Relaxed surfaces of MnHf3Fe8 (P3m1)

Miller indices refer to the conventional cell with roughly a = 4.9 Å, c = 8.0 Å. A slab's termination, or an adsorbate's site, needn't be the most stable one. Unless it was free, the lattice is the bulk crystal's, which may come from another functional.

A (0001) slab (16 Fe, 6 Hf and 2 Mn atoms, net moment 40.7 μB), relaxed in r2SCAN with the first 8 atoms held:
24
Lattice="4.9207 0 0 -2.4604 4.2615 0 0 0 29.5218" pbc="T T F"
Hf 2.46 1.42 13.11
Fe 0 0 13.539
Mn 0 2.841 13.996
Fe 1.237 0.714 15.526
Fe 3.684 0.714 15.526
Fe 2.46 2.834 15.526
Hf 0 2.841 16.922
Fe 0 0 17.552
Fe 1.243 0.717 7.537
Fe 3.678 0.717 7.537
Fe 2.46 2.827 7.537
Hf 0 2.841 8.892
Fe 0 0 9.498
Hf 2.46 1.42 10.037
Fe 0 1.44 11.528
Fe -1.213 3.542 11.528
Fe 1.213 3.542 11.528
Hf 2.46 1.42 18.029
Fe 0 1.433 19.572
Fe -1.219 3.545 19.572
Fe 1.219 3.545 19.572
Hf 2.46 1.42 21.067
Fe 0 0 21.599
Mn 0 2.841 21.853

A (10-10) slab (24 Fe, 9 Hf and 3 Mn atoms, net moment 61.5 μB), relaxed in r2SCAN with the first 12 atoms held:
36
Lattice="4.9207 0 0 0 8.026 0 0 0 26.3921" pbc="T T F"
Hf 2.46 4.549 11.782
Fe 0 6.066 11.761
Hf 2.46 7.64 11.782
Fe 1.237 2.03 12.489
Fe 3.684 2.03 12.489
Fe 0 0.042 13.203
Fe 0 4.055 13.203
Fe 1.248 6.066 13.924
Fe 3.672 6.066 13.924
Mn 2.46 0.499 14.623
Fe 0 2.03 14.631
Hf 2.46 3.426 14.623
Hf 0 4.533 7.514
Fe 2.46 6.065 7.508
Hf 0 7.608 7.634
Fe 1.19 2.033 8.249
Fe 3.731 2.033 8.249
Fe 2.46 0.046 8.942
Fe 2.46 4.051 8.902
Fe 1.201 6.059 9.647
Fe 3.72 6.059 9.647
Mn 0 0.494 10.361
Fe 2.46 2.031 10.359
Hf 0 3.446 10.354
Hf 0 4.54 16.047
Fe 2.46 6.049 16.03
Hf 0 7.636 16.011
Fe 1.221 2.039 16.766
Fe 3.7 2.039 16.766
Fe 2.46 0.013 17.441
Fe 2.46 4.06 17.521
Fe 1.186 6.068 18.187
Fe 3.735 6.068 18.187
Mn 0 0.561 18.727
Fe 2.46 1.968 18.877
Hf 0 3.459 18.868

A (10-12) slab (32 Fe, 12 Hf and 4 Mn atoms, net moment 81.2 μB), relaxed in r2SCAN with the first 18 atoms held:
48
Lattice="4.9207 0 0 0 11.7072 0 0 0 26.3571" pbc="T T F"
Hf 0 6.553 11.093
Fe 2.46 2.752 11.212
Fe 2.46 5.18 11.708
Fe 0 11.034 11.707
Hf 0 3.715 12.223
Fe 2.46 7.608 12.183
Fe 1.237 1.209 12.665
Fe 3.684 1.209 12.665
Mn 2.46 10.313 13.014
Hf 0 8.672 13.343
Fe 1.212 6.034 13.665
Fe 3.709 6.034 13.665
Hf 2.46 3.45 14.015
Fe 0 11.357 14.133
Fe 0 2.078 14.629
Fe 2.46 7.931 14.629
Hf 2.46 0.612 15.145
Fe 0 4.505 15.105
Hf 0 3.023 7.716
Fe 1.227 0.565 7.931
Fe 3.693 0.565 7.931
Hf 2.46 9.702 8.18
Fe 0 5.882 8.29
Fe 2.46 2.421 8.822
Fe 0 8.233 8.776
Hf 2.46 6.836 9.314
Fe 0 10.702 9.271
Fe 1.214 4.332 9.729
Fe 3.707 4.332 9.729
Mn 0 1.689 10.158
Hf 2.46 0.056 10.441
Fe 1.255 9.132 10.706
Fe 3.666 9.132 10.706
Fe 1.214 9.814 15.617
Fe 3.706 9.814 15.617
Mn 0 7.222 15.919
Hf 2.46 5.605 16.223
Fe 1.258 2.905 16.585
Fe 3.663 2.905 16.585
Hf 0 0.382 16.965
Fe 2.46 8.266 17.06
Fe 0 4.836 17.504
Fe 2.46 10.732 17.545
Fe 2.46 1.364 18.009
Hf 0 9.156 18.044
Fe 1.208 6.708 18.44
Fe 3.713 6.708 18.44
Mn 2.46 4.186 18.633

A (10-13) slab (40 Fe, 15 Hf and 5 Mn atoms, net moment 102.5 μB), relaxed in r2SCAN with the first 18 atoms held:
60
Lattice="4.9207 0 0 2.4604 15.095 0 0 0 26.1527" pbc="T T F"
Fe 2.46 0.837 11.659
Fe 4.921 4.29 11.855
Fe 2.46 7.747 12.032
Hf 4.921 11.499 12.651
Fe 3.672 14.101 12.808
Fe 6.169 14.101 12.808
Hf 4.921 1.656 13.003
Mn 2.46 3.33 12.998
Fe 2.46 10.033 12.988
Fe 1.237 5.951 13.159
Fe 3.684 5.951 13.159
Hf 4.921 8.495 13.21
Fe 2.46 12.323 13.925
Fe 2.46 0.681 14.121
Fe 4.921 4.137 14.298
Hf 2.46 7.889 14.917
Fe 3.709 10.492 15.074
Fe 6.133 10.492 15.074
Fe 2.46 15.008 7.582
Hf 2.46 3.686 8.135
Fe 4.921 2.134 8.438
Fe 1.237 6.236 8.36
Fe 3.684 6.236 8.36
Hf 4.921 8.827 8.593
Fe 3.657 13.152 8.637
Fe 6.185 13.152 8.637
Hf 2.46 0.664 8.742
Mn 2.46 10.532 8.696
Fe 4.921 4.451 9.39
Fe 2.46 7.908 9.578
Fe 4.921 11.359 9.753
Hf 4.921 0.028 10.403
Fe 1.253 2.627 10.509
Fe 3.667 2.627 10.509
Hf 2.46 5.267 10.747
Fe 4.921 13.649 10.685
Mn 4.921 6.946 10.758
Fe 3.702 9.558 10.895
Fe 6.14 9.558 10.895
Hf 2.46 12.133 10.992
Fe 4.921 6.405 15.254
Hf 4.921 13.16 15.257
Mn 2.46 14.819 15.257
Fe 1.218 2.33 15.462
Fe 3.703 2.33 15.462
Hf 2.46 4.881 15.481
Fe 4.921 8.71 16.212
Fe 2.46 12.161 16.389
Fe 2.46 0.519 16.583
Hf 4.921 4.3 17.215
Fe 1.255 6.886 17.315
Fe 3.665 6.886 17.315
Mn 4.921 11.208 17.398
Fe 2.46 2.853 17.543
Hf 2.46 9.601 17.461
Fe 3.668 13.808 17.644
Fe 6.174 13.808 17.644
Hf 4.921 1.197 17.713
Fe 2.46 5.071 18.387
Fe 4.921 8.651 18.562

A (10-11) slab (24 Fe, 9 Hf and 3 Mn atoms, net moment 61.8 μB), relaxed in r2SCAN with the first 12 atoms held:
36
Lattice="4.9207 0 0 2.4604 9.0872 0 0 0 25.6814" pbc="T T F"
Fe 2.46 4.035 11.347
Mn 2.46 6.864 11.264
Fe 2.46 1.583 11.677
Fe 4.921 8.212 11.988
Hf 4.921 5.415 12.103
Hf 4.921 0.361 12.636
Fe 1.212 3.021 13.256
Fe 3.709 3.021 13.256
Fe 2.46 5.128 13.559
Fe 3.697 7.218 13.86
Fe 6.145 7.218 13.86
Hf 2.46 0.687 14.418
Fe 4.921 6.123 7.676
Mn 4.921 8.822 7.727
Fe 4.921 3.551 7.896
Fe 4.921 1.156 8.25
Hf 2.46 7.354 8.437
Hf 2.46 2.471 8.861
Fe 3.685 4.984 9.48
Fe 6.156 4.984 9.48
Fe 4.921 7.104 9.81
Fe 1.222 0.143 10.089
Fe 3.699 0.143 10.089
Hf 4.921 2.683 10.66
Mn 4.921 4.862 15.012
Fe 4.921 2.064 15.14
Fe 2.46 8.661 15.43
Fe 2.46 6.196 15.765
Hf 2.46 3.416 15.889
Hf 4.921 7.455 16.344
Fe 1.228 0.954 16.974
Fe 3.693 0.954 16.974
Fe 4.921 3.17 17.341
Fe 3.719 5.3 17.606
Fe 6.122 5.3 17.606
Hf 2.46 7.754 18.047

A (01-13) slab (40 Fe, 15 Hf and 5 Mn atoms, net moment 103.3 μB), relaxed in r2SCAN with the first 20 atoms held:
60
Lattice="4.9207 0 0 -2.4604 15.095 0 0 0 26.1202" pbc="T T F"
Mn 0 5.078 11.058
Fe 2.46 1.346 11.619
Fe 2.46 12.984 11.823
Fe 0 9.507 12.032
Hf 2.46 5.81 12.563
Fe 1.212 3.177 12.769
Fe 3.709 3.177 12.769
Hf 0 0.557 12.915
Fe 0 7.241 12.956
Hf 0 13.852 13.111
Fe -1.224 11.302 13.159
Fe 1.224 11.302 13.159
Mn 2.46 8.687 13.324
Fe 0 4.955 13.885
Fe 2.46 1.498 14.088
Fe 2.46 13.116 14.298
Hf 0 9.419 14.829
Fe 1.248 6.787 15.035
Fe 3.672 6.787 15.035
Hf 2.46 4.167 15.181
Fe 0 2.203 7.586
Hf 0 13.772 8.138
Fe -1.231 11.067 8.316
Fe 1.231 11.067 8.316
Hf 2.46 8.456 8.442
Fe 0 0.051 8.495
Fe 1.195 4.062 8.636
Fe 3.725 4.062 8.636
Hf 0 6.563 8.644
Mn 2.46 1.525 8.865
Fe 2.46 12.835 9.358
Fe 0 9.333 9.473
Fe 2.46 5.912 9.699
Hf 0 2.213 10.327
Fe -1.206 14.664 10.497
Fe 1.206 14.664 10.497
Fe 2.46 3.662 10.67
Hf 0 12.032 10.654
Fe -1.232 7.679 10.861
Fe 1.232 7.679 10.861
Hf 2.46 10.228 10.856
Fe 2.46 10.845 15.208
Hf 0 2.397 15.345
Fe -1.237 14.895 15.457
Fe 1.237 14.895 15.457
Mn 0 12.297 15.569
Fe 2.46 8.564 16.148
Fe 0 5.151 16.442
Fe 2.46 1.633 16.55
Hf 2.46 12.938 17.096
Fe -1.206 10.392 17.251
Fe 1.206 10.392 17.251
Hf 0 7.866 17.447
Hf 2.46 6.032 17.544
Fe 0 14.396 17.511
Fe 1.241 3.427 17.642
Fe 3.679 3.427 17.642
Mn 0 0.804 17.695
Fe 0 12.177 18.335
Fe 2.46 8.683 18.558

A (11-20) slab (40 Fe, 15 Hf and 5 Mn atoms, net moment 102.3 μB), relaxed in r2SCAN with the first 24 atoms held:
60
Lattice="8.026 0 0 0 8.5229 0 0 0 26.0897" pbc="T T F"
Fe 0.042 0 11.209
Fe 4.055 0 11.209
Fe 2.03 1.428 11.209
Hf 4.549 2.841 11.209
Hf 7.64 2.841 11.209
Mn 0.499 5.682 11.209
Hf 3.426 5.682 11.209
Fe 6.066 7.082 11.209
Fe 2.03 3.548 12.432
Fe 6.066 4.982 12.421
Fe 2.03 7.809 12.445
Fe 6.066 0.721 12.457
Mn 0.499 1.42 13.669
Hf 3.426 1.42 13.669
Fe 6.066 2.82 13.669
Fe 0.042 4.261 13.669
Fe 4.055 4.261 13.669
Fe 2.03 5.689 13.669
Hf 4.549 7.102 13.669
Hf 7.64 7.102 13.669
Fe 6.066 0.721 14.881
Fe 2.03 3.548 14.906
Fe 6.066 4.982 14.917
Fe 2.03 7.809 14.893
Fe 5.996 0.585 7.598
Fe 1.991 3.508 7.57
Fe 6.09 5.03 7.578
Fe 2.045 7.921 7.575
Hf 3.473 1.46 8.734
Fe 6.072 2.811 8.747
Fe 4.048 4.253 8.704
Fe 2.022 5.701 8.743
Hf 4.515 7.055 8.717
Mn 0.504 1.421 8.824
Fe 0.028 4.266 8.784
Hf 7.636 7.117 8.834
Fe 6.055 0.709 9.924
Fe 2.04 7.829 9.926
Fe 2.029 3.55 9.968
Fe 6.051 4.977 9.988
Fe 2.042 1.424 16.14
Hf 4.547 2.84 16.116
Hf 7.631 2.854 16.099
Mn 0.501 5.686 16.111
Hf 3.436 5.688 16.121
Fe 0.041 8.517 16.132
Fe 6.064 7.076 16.151
Fe 4.056 8.522 16.157
Fe 6.04 0.688 17.434
Fe 2.042 3.539 17.376
Fe 6.077 4.991 17.376
Fe 2.061 7.833 17.436
Mn 0.468 1.439 18.373
Hf 7.696 7.097 18.424
Hf 3.398 1.493 18.539
Fe 6.037 2.765 18.536
Fe 0.05 4.255 18.54
Fe 4.082 4.267 18.533
Fe 2.051 5.701 18.524
Hf 4.543 7.109 18.518

A (01-11) slab (24 Fe, 9 Hf and 3 Mn atoms, net moment 61.1 μB), relaxed in r2SCAN with the first 12 atoms held:
36
Lattice="4.9207 0 0 -2.4604 9.0872 0 0 0 25.5719" pbc="T T F"
Hf 0 5.69 11.266
Fe 0 8.678 11.264
Fe 2.46 2.036 11.598
Fe 2.46 4.461 11.927
Hf 2.46 7.349 11.994
Mn 0 3.106 12.638
Fe 1.212 0.605 13.173
Fe 3.709 0.605 13.173
Fe 0 7.579 13.48
Fe -1.237 5.455 13.799
Fe 1.237 5.455 13.799
Hf 2.46 2.989 14.308
Hf 2.46 3.593 7.594
Fe 2.46 6.539 7.568
Fe 0 0.114 7.842
Fe 0 2.488 8.231
Hf 0 5.36 8.255
Mn 2.46 1.087 8.983
Fe -1.221 7.723 9.366
Fe 1.221 7.723 9.366
Fe 2.46 5.579 9.7
Fe 1.229 3.454 10.029
Fe 3.692 3.454 10.029
Hf 0 0.999 10.575
Hf 2.46 7.715 15.023
Fe 0 1.555 15.054
Fe 0 4.02 15.332
Fe 0 6.471 15.691
Hf 2.46 0.292 15.902
Mn 2.46 5.103 16.302
Fe 1.24 2.646 16.886
Fe 3.68 2.646 16.886
Fe 0 0.457 17.318
Fe -1.255 7.375 17.516
Fe 1.255 7.375 17.516
Hf 0 4.927 17.846

A (20-21) slab (40 Fe, 15 Hf and 5 Mn atoms, net moment 105.2 μB), relaxed in r2SCAN with the first 20 atoms held:
60
Lattice="4.9207 0 0 2.4604 16.6081 0 0 0 24.8437" pbc="T T F"
Fe 4.921 15.556 10.589
Fe 2.46 5.139 10.742
Hf 2.46 10.704 10.771
Fe 3.672 13.435 10.772
Fe 6.169 13.435 10.772
Hf 4.921 6.655 11.166
Fe 2.46 2.826 11.619
Mn 2.46 15.633 12.079
Hf 4.921 11.425 12.432
Fe 2.46 0.502 12.479
Fe 3.697 8.809 12.468
Fe 6.145 8.809 12.468
Fe 2.46 6.705 12.648
Hf 4.921 1.853 12.83
Fe 1.212 4.584 12.831
Fe 3.709 4.584 12.831
Fe 2.46 12.897 12.801
Hf 4.921 14.412 13.225
Fe 2.46 10.584 13.678
Mn 4.921 6.782 14.139
Fe 4.921 3.933 7.558
Mn 2.46 0.128 8.17
Fe 4.921 1.63 8.325
Hf 2.46 12.514 8.332
Fe 3.665 9.938 8.387
Fe 6.176 9.938 8.387
Fe 4.921 7.773 8.484
Hf 2.46 3.044 8.693
Fe 4.921 14.037 8.667
Fe 1.2 5.652 8.776
Fe 3.72 5.652 8.776
Hf 2.46 15.478 9.223
Fe 4.921 11.702 9.512
Mn 2.46 7.861 10.004
Fe 1.225 1.075 10.386
Fe 3.696 1.075 10.386
Hf 4.921 3.663 10.39
Fe 4.921 9.333 10.382
Hf 2.46 2.548 14.495
Fe 3.707 16.562 14.529
Fe 6.135 16.562 14.529
Fe 2.46 8.266 14.568
Fe 2.46 14.45 14.683
Fe 4.921 4.046 14.874
Hf 4.921 9.644 14.872
Fe 3.712 12.335 14.901
Fe 6.13 12.335 14.901
Hf 2.46 5.556 15.29
Fe 4.921 1.681 15.776
Mn 4.921 14.536 16.044
Fe 1.207 7.759 16.537
Fe 3.714 7.759 16.537
Hf 2.46 10.371 16.51
Fe 2.46 15.959 16.552
Fe 4.921 5.627 16.719
Hf 2.46 0.68 16.926
Fe 1.254 3.403 16.895
Fe 3.667 3.403 16.895
Fe 4.921 11.832 16.941
Hf 2.46 13.399 17.158

A (11-22) slab (40 Fe, 15 Hf and 5 Mn atoms, net moment 104 μB), relaxed in r2SCAN with the first 22 atoms held:
60
Lattice="8.5229 0 0 0 9.4144 0 0 0 24.77" pbc="T T F"
Fe 5.703 3.885 10.977
Fe 7.095 8.573 10.965
Hf 2.841 0.349 11.695
Hf 1.42 5.227 11.8
Fe 0 0.885 12.024
Fe 3.541 3.233 12.042
Fe 7.802 3.252 12.011
Fe 4.261 5.593 12.024
Fe 0.714 7.926 12.019
Fe 4.975 7.933 12.009
Hf 5.682 1.306 12.282
Mn 7.102 5.982 12.263
Fe 1.441 2.599 13.075
Fe 2.834 7.287 13.063
Hf 7.102 8.477 13.793
Hf 5.682 3.941 13.898
Fe 7.802 1.947 14.139
Fe 3.541 1.966 14.108
Fe 0 4.307 14.122
Fe 0.714 6.647 14.106
Fe 4.975 6.641 14.117
Fe 4.261 9.014 14.122
Hf 2.8 3.039 7.569
Hf 1.452 7.718 7.735
Fe 0.682 1.095 7.829
Fe 5 1.206 7.826
Fe 4.277 8.133 7.817
Fe 8.52 3.457 7.851
Fe 3.59 5.824 7.914
Fe 7.773 5.865 7.862
Hf 5.705 3.912 8.095
Mn 7.156 8.543 8.252
Fe 2.832 0.457 8.807
Fe 1.442 5.161 8.855
Hf 7.098 1.679 9.629
Hf 5.677 6.499 9.758
Fe 4.263 2.187 9.89
Fe 3.541 4.539 9.896
Fe 7.79 4.512 9.933
Fe 0.002 6.869 9.928
Fe 0.73 9.22 9.888
Fe 4.985 9.203 9.876
Hf 1.424 2.595 10.189
Mn 2.836 7.266 10.189
Mn 2.839 4.702 14.338
Hf 1.42 0.009 14.359
Fe 5.705 1.28 15.155
Fe 7.088 6.03 15.15
Hf 1.46 2.652 15.929
Hf 2.801 7.179 15.909
Fe 3.529 0.586 16.204
Fe 7.829 0.667 16.19
Fe 4.273 3.051 16.182
Fe 0.726 5.307 16.211
Fe 4.937 5.386 16.185
Fe 8.507 7.761 16.198
Mn 7.101 3.415 16.304
Hf 5.725 8.127 16.463
Fe 1.431 0.021 17.15
Fe 2.843 4.712 17.157

A (01-12) slab (32 Fe, 12 Hf and 4 Mn atoms, net moment 82.8 μB), relaxed in r2SCAN with the first 19 atoms held:
48
Lattice="4.9207 0 0 0 11.7072 0 0 0 26.2392" pbc="T T F"
Fe 1.248 10.888 10.941
Fe 3.672 10.888 10.941
Hf 0 1.803 11.249
Fe 2.46 5.533 11.443
Fe 2.46 3.131 11.911
Fe 0 8.985 11.911
Fe 2.46 0.709 12.381
Mn 0 4.479 12.552
Fe 1.237 7.077 12.896
Fe 3.684 7.077 12.896
Hf 2.46 9.588 13.343
Hf 0 11.392 13.499
Fe 1.212 2.283 13.863
Fe 3.709 2.283 13.863
Hf 2.46 4.906 14.171
Fe 0 8.636 14.365
Fe 2.46 0.38 14.832
Fe 0 6.234 14.832
Fe 0 3.812 15.302
Hf 2.46 3.06 7.713
Hf 0 5.095 7.716
Fe 1.228 7.77 8.098
Fe 3.693 7.77 8.098
Hf 2.46 10.52 8.438
Fe 0 2.479 8.467
Fe 2.46 5.818 8.876
Fe 0 0.122 8.995
Fe 0 9.348 9.438
Mn 2.46 1.316 9.793
Fe 1.227 3.96 9.965
Fe 3.694 3.96 9.965
Hf 0 6.472 10.408
Hf 2.46 8.291 10.569
Mn 2.46 7.588 15.452
Fe 1.223 10.158 15.84
Fe 3.698 10.158 15.84
Hf 0 1.04 16.195
Hf 2.46 2.859 16.53
Fe 1.258 5.413 16.732
Fe 3.662 5.413 16.732
Hf 0 7.931 17.074
Fe 2.46 0.053 17.277
Fe 0 3.517 17.799
Fe 2.46 9.286 17.761
Fe 2.46 6.951 18.134
Mn 0 10.729 18.215
Fe 1.171 1.506 18.635
Fe 3.75 1.506 18.635

A (11-21) slab (40 Fe, 15 Hf and 5 Mn atoms, net moment 102.6 μB), relaxed in r2SCAN with the first 24 atoms held:
60
Lattice="8.5229 0 0 4.2615 8.3947 0 0 0 26.3004" pbc="T T F"
Hf 7.102 1.112 10.97
Fe 4.261 1.714 11.154
Hf 1.42 2.186 11.299
Fe 5.703 3.636 11.743
Fe 4.975 7.813 11.731
Fe 9.237 7.81 11.743
Hf 9.943 5.141 12.205
Fe 4.261 5.551 12.33
Mn 7.102 5.988 12.464
Fe 3.541 3.27 12.937
Fe 7.802 3.281 12.902
Fe 11.357 7.451 12.913
Hf 2.841 0.391 13.322
Fe 8.523 0.993 13.506
Hf 5.682 1.465 13.651
Fe 9.964 2.915 14.096
Fe 4.975 7.088 14.095
Fe 9.237 7.092 14.083
Hf 5.682 4.42 14.557
Fe 8.523 4.83 14.683
Mn 2.841 5.267 14.817
Fe 7.802 2.549 15.289
Fe 3.541 2.56 15.255
Fe 7.095 6.73 15.265
Hf 9.993 6.479 7.721
Fe 4.232 6.955 7.766
Mn 7.155 7.384 8.023
Fe 7.059 0.464 8.23
Fe 3.562 4.712 8.248
Fe 7.759 4.75 8.216
Hf 2.82 1.882 8.643
Fe 8.502 2.431 8.771
Hf 5.72 2.908 8.955
Fe 4.96 0.17 9.335
Fe 0.734 0.162 9.36
Fe 9.964 4.316 9.388
Hf 5.666 5.857 9.923
Fe 8.539 6.264 9.992
Mn 11.354 6.706 10.165
Fe 3.545 3.994 10.531
Fe 7.794 3.979 10.573
Fe 7.102 8.195 10.563
Hf 11.357 8.071 15.665
Fe 4.267 0.264 15.877
Hf 1.413 0.736 15.981
Fe 4.973 6.357 16.437
Fe 5.707 2.159 16.458
Fe 9.225 6.366 16.492
Hf 9.95 3.694 16.887
Fe 4.26 4.093 17.027
Mn 7.095 4.578 17.094
Fe 3.521 1.739 17.633
Fe 7.824 1.833 17.623
Fe 11.348 6.032 17.61
Hf 7.058 7.355 17.998
Fe 4.259 7.96 18.173
Hf 5.718 0.013 18.339
Fe 1.422 1.432 18.705
Fe 4.996 5.651 18.731
Fe 9.148 5.673 18.72
